Relaxed crystal structures

KPrP4O12 (P21), relaxed in r2SCAN:
{"group": "P2_1", "cell": {"a": 7.319, "b": 8.516, "c": 8.056, "beta": 92.01}, "sites": [["K", "2a", 0.2305, 0, 0.2797], ["Pr", "2a", 0.2654, 0.3159, 0.7575], ["P", "2a", 0.0667, 0.939, 0.9], ["P", "2a", 0.122, 0.5693, 0.3966], ["P", "2a", 0.3974, 0.7383, 0.8947], ["P", "2a", 0.4986, 0.9636, 0.6198], ["O", "2a", 0.0387, 0.7229, 0.3497], ["O", "2a", 0.0436, 0.4346, 0.2746], ["O", "2a", 0.0621, 0.407, 0.9649], ["O", "2a", 0.1097, 0.5117, 0.57], ["O", "2a", 0.1849, 0.0796, 0.9255], ["O", "2a", 0.1872, 0.7853, 0.8696], ["O", "2a", 0.3308, 0.0627, 0.6124], ["O", "2a", 0.3308, 0.5768, 0.3454], ["O", "2a", 0.4171, 0.5789, 0.8223], ["O", "2a", 0.4591, 0.7683, 0.0701], ["O", "2a", 0.4706, 0.3621, 0.5274], ["O", "2a", 0.4911, 0.3614, 0.2144]]}

Pr2MoO6 (I41/acd), relaxed in r2SCAN:
{"group": "I4_1/acd", "origin": 2, "cell": {"a": 5.75, "c": 31.884}, "sites": [["Pr", "16d", 0, 0.25, 0.0383], ["Mo", "8a", 0, 0.25, 0.375], ["O", "16e", 0.2562, 0, 0.25], ["O", "32g", 0.1701, 0.4174, 0.4106]]}

Ba6Pr2Ga4O15 (Cmc21), no spin, relaxed in r2SCAN:
{"group": "Cmc2_1", "cell": {"a": 11.731, "b": 20.743, "c": 7.029}, "sites": [["Ba", "4a", 0, -0.0022, 0.01], ["Ba", "4a", 0, 0.6662, 0.489], ["Ba", "4a", 0, 0.8276, 0.1836], ["Ba", "8b", 0.2623, 0.0867, 0.1711], ["Ba", "4a", 0, 0.5221, 0.8342], ["Pr", "8b", 0.7172, 0.2402, 0.844], ["Ga", "4a", 0, 0.6699, 0.0337], ["Ga", "4a", 0, 0.8211, 0.6759], ["Ga", "8b", 0.2626, 0.093, 0.674], ["O", "4a", 0, 0.7527, 0.8561], ["O", "8b", 0.3693, 0.1325, 0.8428], ["O", "4a", 0, 0.592, 0.1718], ["O", "8b", 0.625, 0.2096, 0.1741], ["O", "4a", 0, 0.0973, 0.2688], ["O", "8b", 0.8608, 0.9426, 0.2908], ["O", "8b", 0.369, 0.7016, 0.0459], ["O", "8b", 0.2747, 0.3327, 0.0403], ["O", "8b", 0.3428, 0.9629, 0.0263]]}

RaPr2W2O10 (Ccce), relaxed in r2SCAN:
{"group": "Ccce", "origin": 1, "cell": {"a": 5.856, "b": 27.249, "c": 5.873}, "sites": [["Ra", "4a", 0, 0, 0], ["Pr", "8f", 0, 0.2062, 0], ["W", "8f", 0, 0.6055, 0], ["O", "16i", 0.3346, 0.0636, 0.1664], ["O", "16i", 0.6698, 0.1468, 0.1668], ["O", "8h", 0.25, 0.25, 0.2425]]}

RaWO4 (P4/nbm), no spin, relaxed in r2SCAN:
{"group": "P4/nbm", "origin": 1, "cell": {"a": 6.468, "c": 5.167}, "sites": [["Ra", "2a", 0, 0, 0], ["W", "2d", 0, 0.5, 0.5], ["O", "8m", 0.1546, 0.6546, 0.2892]]}

Ra6Pr2Co4O15 (Cc), relaxed in r2SCAN:
{"group": "Cc", "cell": {"a": 12.141, "b": 20.62, "c": 7.185, "beta": 90.55}, "sites": [["Ra", "4a", 0, 0.006, 0.01], ["Ra", "4a", -0.002, 0.6643, 0.5019], ["Ra", "4a", -0.0035, 0.8253, 0.1736], ["Ra", "4a", 0.2656, 0.085, 0.1759], ["Ra", "4a", 0.7338, 0.0852, 0.1874], ["Ra", "4a", 0.2833, 0.2368, 0.8426], ["Pr", "4a", -0.0005, 0.5229, 0.8505], ["Pr", "4a", 0.7085, 0.238, 0.8447], ["Co", "4a", -0.0027, 0.6659, 0.0388], ["Co", "4a", -0.0079, 0.8229, 0.6783], ["Co", "4a", 0.2674, 0.089, 0.6647], ["Co", "4a", 0.7302, 0.0875, 0.6868], ["O", "4a", 0.0091, 0.7494, 0.8508], ["O", "4a", 0.3785, 0.1159, 0.8504], ["O", "4a", 0.6212, 0.1219, 0.8527], ["O", "4a", 0.0029, 0.5812, 0.1795], ["O", "4a", 0.6245, 0.2046, 0.155], ["O", "4a", 0.3859, 0.2032, 0.1771], ["O", "4a", -0.0118, 0.101, 0.3008], ["O", "4a", 0.8514, 0.9577, 0.2613], ["O", "4a", 0.1541, 0.9527, 0.2687], ["O", "4a", 0.3803, 0.6969, 0.0174], ["O", "4a", 0.6325, 0.6967, 0.0794], ["O", "4a", 0.267, 0.334, 0.0875], ["O", "4a", 0.7415, 0.3409, 0.0169], ["O", "4a", 0.3736, 0.9649, 0.0446], ["O", "4a", 0.6347, 0.968, 0.0559]]}

Ra9Pr4W11O48 (P-4), relaxed in r2SCAN:
{"group": "P-4", "cell": {"a": 5.661, "c": 38.211}, "sites": [["Pr", "1a", 0, 0, 0], ["Pr", "1c", 0.5, 0.5, 0], ["Pr", "2g", 0, 0.5, 0.9291], ["Ra", "2e", 0, 0, 0.1531], ["Ra", "2g", 0, 0.5, 0.238], ["Ra", "2f", 0.5, 0.5, 0.3261], ["Ra", "2g", 0, 0.5, 0.5872], ["Ra", "1b", 0, 0, 0.5], ["W", "2g", 0, 0.5, 0.0702], ["W", "2f", 0.5, 0.5, 0.1476], ["W", "2g", 0, 0.5, 0.7602], ["W", "2e", 0, 0, 0.3254], ["W", "2g", 0, 0.5, 0.4131], ["W", "1d", 0.5, 0.5, 0.5], ["O", "4h", 0.7201, 0.7837, 0.0316], ["O", "4h", 0.209, 0.6967, 0.0483], ["O", "4h", 0.8465, 0.6878, 0.0999], ["O", "4h", 0.3866, 0.7513, 0.1239], ["O", "4h", 0.728, 0.6006, 0.1758], ["O", "4h", 0.7365, 0.1069, 0.2135], ["O", "4h", 0.3889, 0.2369, 0.2657], ["O", "4h", 0.8878, 0.2344, 0.2991], ["O", "4h", 0.2341, 0.1115, 0.3518], ["O", "4h", 0.234, 0.6125, 0.3868], ["O", "4h", 0.8871, 0.7343, 0.4393], ["O", "4h", 0.3873, 0.734, 0.4737]]}

Ra9Pr4W11O48 (P1), no spin, relaxed in r2SCAN:
{"group": "P1", "cell": {"a": 5.662, "b": 5.663, "c": 38.216, "alpha": 89.86, "beta": 90.43, "gamma": 90.03}, "sites": [["Pr", "1a", 0, 0, 0], ["Pr", "1a", 0.4964, 0.497, -0.0002], ["Pr", "1a", 0.5021, 1.0101, 0.0717], ["Pr", "1a", 1.006, 0.5045, 0.9281], ["Ra", "1a", -0.0078, 0.0386, 0.1529], ["Ra", "1a", 0.0327, 0.0185, 0.8467], ["Ra", "1a", -0.003, 0.5313, 0.238], ["Ra", "1a", 0.5232, 0.0214, 0.7617], ["Ra", "1a", 0.5003, 0.5287, 0.326], ["Ra", "1a", 0.5177, 0.5235, 0.6737], ["Ra", "1a", 0.0134, 0.5248, 0.587], ["Ra", "1a", 0.5047, 0.0276, 0.4127], ["Ra", "1a", 0.0091, 0.0262, 0.4998], ["W", "1a", 0.9631, 0.5412, 0.0694], ["W", "1a", 0.5372, 0.0404, 0.9303], ["W", "1a", 0.4935, 0.5326, 0.1476], ["W", "1a", 0.526, 0.519, 0.852], ["W", "1a", 0.0221, 0.5212, 0.76], ["W", "1a", 0.4967, 0.0301, 0.2397], ["W", "1a", 0.0002, 0.0291, 0.3253], ["W", "1a", 0.018, 0.0235, 0.6744], ["W", "1a", 0.0047, 0.5276, 0.4129], ["W", "1a", 0.5134, 0.0248, 0.5867], ["W", "1a", 0.509, 0.5262, 0.4998], ["O", "1a", 0.7397, 0.7654, 0.0348], ["O", "1a", 0.3073, 0.1897, 0.0275], ["O", "1a", 0.7622, 0.2632, 0.9648], ["O", "1a", 0.1856, 0.6943, 0.9726], ["O", "1a", 0.2072, 0.7021, 0.0495], ["O", "1a", 0.7896, 0.3078, 0.0467], ["O", "1a", 0.6947, 0.7984, 0.9522], ["O", "1a", 0.3037, 0.2186, 0.951], ["O", "1a", 0.8222, 0.7203, 0.102], ["O", "1a", 0.1216, 0.3402, 0.097], ["O", "1a", 0.7187, 0.1794, 0.8977], ["O", "1a", 0.3389, 0.878, 0.9027], ["O", "1a", 0.3696, 0.7838, 0.125], ["O", "1a", 0.5945, 0.2814, 0.1229], ["O", "1a", 0.777, 0.6392, 0.8752], ["O", "1a", 0.275, 0.4133, 0.8763], ["O", "1a", 0.7254, 0.6281, 0.1757], ["O", "1a", 0.2695, 0.428, 0.1758], ["O", "1a", 0.623, 0.2902, 0.8239], ["O", "1a", 0.4225, 0.7461, 0.8238], ["O", "1a", 0.7328, 0.1371, 0.2136], ["O", "1a", 0.2601, 0.9232, 0.2132], ["O", "1a", 0.1298, 0.2836, 0.7862], ["O", "1a", 0.9159, 0.7561, 0.7864], ["O", "1a", 0.3861, 0.2662, 0.2655], ["O", "1a", 0.6082, 0.7926, 0.2656], ["O", "1a", 0.2578, 0.6334, 0.7342], ["O", "1a", 0.7841, 0.4111, 0.734], ["O", "1a", 0.8869, 0.2638, 0.299], ["O", "1a", 0.1112, 0.7952, 0.2991], ["O", "1a", 0.2538, 0.1351, 0.7007], ["O", "1a", 0.785, 0.9105, 0.7006], ["O", "1a", 0.2354, 0.1404, 0.3518], ["O", "1a", 0.7673, 0.9171, 0.3517], ["O", "1a", 0.1282, 0.7901, 0.6479], ["O", "1a", 0.9051, 0.2581, 0.648], ["O", "1a", 0.2373, 0.6406, 0.3866], ["O", "1a", 0.7694, 0.4155, 0.3866], ["O", "1a", 0.6273, 0.7906, 0.613], ["O", "1a", 0.4024, 0.2584, 0.613], ["O", "1a", 0.8931, 0.7613, 0.4392], ["O", "1a", 0.1189, 0.293, 0.4392], ["O", "1a", 0.7464, 0.1382, 0.5605], ["O", "1a", 0.2779, 0.9122, 0.5605], ["O", "1a", 0.395, 0.7605, 0.4735], ["O", "1a", 0.6205, 0.2927, 0.4735], ["O", "1a", 0.7443, 0.6386, 0.5262], ["O", "1a", 0.2764, 0.4129, 0.5262]]}

Ra9Pr4W11O48 (P1), relaxed in r2SCAN:
{"group": "P1", "cell": {"a": 5.662, "b": 5.663, "c": 38.216, "alpha": 89.86, "beta": 90.44, "gamma": 90.03}, "sites": [["Pr", "1a", 0, 0, 0], ["Pr", "1a", 0.4964, 0.497, -0.0002], ["Pr", "1a", 0.5022, 0.0102, 0.0717], ["Pr", "1a", 0.0059, 0.5046, 0.9281], ["Ra", "1a", -0.0079, 0.0386, 0.153], ["Ra", "1a", 0.0328, 0.0185, 0.8467], ["Ra", "1a", -0.0031, 0.5313, 0.238], ["Ra", "1a", 0.5234, 0.0215, 0.7617], ["Ra", "1a", 0.5003, 0.5288, 0.326], ["Ra", "1a", 0.5178, 0.5236, 0.6737], ["Ra", "1a", 0.0135, 0.5249, 0.587], ["Ra", "1a", 0.5047, 0.0276, 0.4127], ["Ra", "1a", 0.0091, 0.0263, 0.4998], ["W", "1a", 0.9631, 0.5413, 0.0693], ["W", "1a", 0.5372, 0.0405, 0.9303], ["W", "1a", 0.4935, 0.5326, 0.1476], ["W", "1a", 0.526, 0.519, 0.852], ["W", "1a", 0.0223, 0.5212, 0.76], ["W", "1a", 0.4966, 0.0301, 0.2397], ["W", "1a", 0.0002, 0.0292, 0.3253], ["W", "1a", 0.0182, 0.0236, 0.6744], ["W", "1a", 0.0047, 0.5277, 0.4129], ["W", "1a", 0.5136, 0.0249, 0.5867], ["W", "1a", 0.5091, 0.5263, 0.4999], ["O", "1a", 0.7398, 0.7652, 0.0348], ["O", "1a", 0.3075, 0.1894, 0.0275], ["O", "1a", 0.7621, 0.2632, 0.9648], ["O", "1a", 0.1855, 0.6942, 0.9726], ["O", "1a", 0.2073, 0.7021, 0.0495], ["O", "1a", 0.7898, 0.3077, 0.0467], ["O", "1a", 0.6947, 0.7984, 0.9522], ["O", "1a", 0.3036, 0.2186, 0.951], ["O", "1a", 0.8223, 0.7204, 0.102], ["O", "1a", 0.1216, 0.3401, 0.097], ["O", "1a", 0.7186, 0.1795, 0.8977], ["O", "1a", 0.3389, 0.878, 0.9027], ["O", "1a", 0.3696, 0.7838, 0.125], ["O", "1a", 0.5945, 0.2815, 0.1229], ["O", "1a", 0.777, 0.6394, 0.8752], ["O", "1a", 0.275, 0.4134, 0.8763], ["O", "1a", 0.7253, 0.6282, 0.1757], ["O", "1a", 0.2694, 0.4281, 0.1758], ["O", "1a", 0.623, 0.2902, 0.8239], ["O", "1a", 0.4225, 0.7461, 0.8238], ["O", "1a", 0.7327, 0.1372, 0.2136], ["O", "1a", 0.26, 0.9233, 0.2132], ["O", "1a", 0.1299, 0.2836, 0.7862], ["O", "1a", 0.916, 0.7561, 0.7864], ["O", "1a", 0.3861, 0.2663, 0.2655], ["O", "1a", 0.6081, 0.7927, 0.2656], ["O", "1a", 0.258, 0.6334, 0.7342], ["O", "1a", 0.7844, 0.4111, 0.734], ["O", "1a", 0.8869, 0.2639, 0.299], ["O", "1a", 0.1111, 0.7952, 0.2991], ["O", "1a", 0.254, 0.1351, 0.7007], ["O", "1a", 0.7852, 0.9106, 0.7007], ["O", "1a", 0.2354, 0.1404, 0.3518], ["O", "1a", 0.7673, 0.9172, 0.3517], ["O", "1a", 0.1283, 0.7902, 0.6479], ["O", "1a", 0.9053, 0.2582, 0.648], ["O", "1a", 0.2373, 0.6407, 0.3866], ["O", "1a", 0.7693, 0.4155, 0.3866], ["O", "1a", 0.6274, 0.7906, 0.613], ["O", "1a", 0.4025, 0.2585, 0.613], ["O", "1a", 0.8932, 0.7614, 0.4392], ["O", "1a", 0.119, 0.2931, 0.4392], ["O", "1a", 0.7465, 0.1383, 0.5605], ["O", "1a", 0.278, 0.9123, 0.5605], ["O", "1a", 0.3951, 0.7605, 0.4735], ["O", "1a", 0.6205, 0.2928, 0.4735], ["O", "1a", 0.7444, 0.6387, 0.5262], ["O", "1a", 0.2765, 0.413, 0.5262]]}

PrNbO4 (C2/c), relaxed in r2SCAN:
{"group": "I2/a", "cell": {"a": 5.486, "b": 11.473, "c": 5.237, "beta": 93.02}, "sites": [["Pr", "4e", 0.25, 0.1219, 0], ["Nb", "4e", 0.25, 0.6403, 0], ["O", "8f", 0.0081, 0.7158, 0.1868], ["O", "8f", 0.9016, 0.4568, 0.2421]]}

PrNbO4 (C2/c), relaxed in PBEsol:
{"group": "I2/a", "cell": {"a": 5.497, "b": 11.353, "c": 5.157, "beta": 94.57}, "sites": [["Pr", "4e", 0.25, 0.1202, 0], ["Nb", "4e", 0.25, 0.6474, 0], ["O", "8f", 0.0115, 0.7181, 0.2036], ["O", "8f", 0.8992, 0.4559, 0.2405]]}

Ra9Pr4W11O48 (P-4), relaxed in r2SCAN:
{"group": "P-4", "cell": {"a": 5.7, "c": 37.511}, "sites": [["W", "1a", 0, 0, 0], ["W", "1c", 0.5, 0.5, 0], ["Pr", "2g", 0, 0.5, 0.9262], ["Pr", "2g", 0, 0.5, 0.075], ["Ra", "2e", 0, 0, 0.1528], ["Ra", "2g", 0, 0.5, 0.2339], ["Ra", "2f", 0.5, 0.5, 0.3247], ["Ra", "2g", 0, 0.5, 0.5883], ["Ra", "1b", 0, 0, 0.5], ["W", "2f", 0.5, 0.5, 0.1342], ["W", "2g", 0, 0.5, 0.761], ["W", "2e", 0, 0, 0.3227], ["W", "2g", 0, 0.5, 0.4124], ["W", "1d", 0.5, 0.5, 0.5], ["O", "4h", 0.1716, 0.172, 0.0302], ["O", "4h", 0.3272, 0.6695, 0.0307], ["O", "4h", 0.732, 0.7337, 0.1022], ["O", "4h", 0.2892, 0.7235, 0.1126], ["O", "4h", 0.6993, 0.6019, 0.1678], ["O", "4h", 0.7335, 0.1087, 0.2123], ["O", "4h", 0.3832, 0.2355, 0.2648], ["O", "4h", 0.8853, 0.2326, 0.296], ["O", "4h", 0.231, 0.1119, 0.3498], ["O", "4h", 0.2318, 0.6137, 0.3857], ["O", "4h", 0.8852, 0.7324, 0.439], ["O", "4h", 0.3858, 0.7317, 0.4732]]}
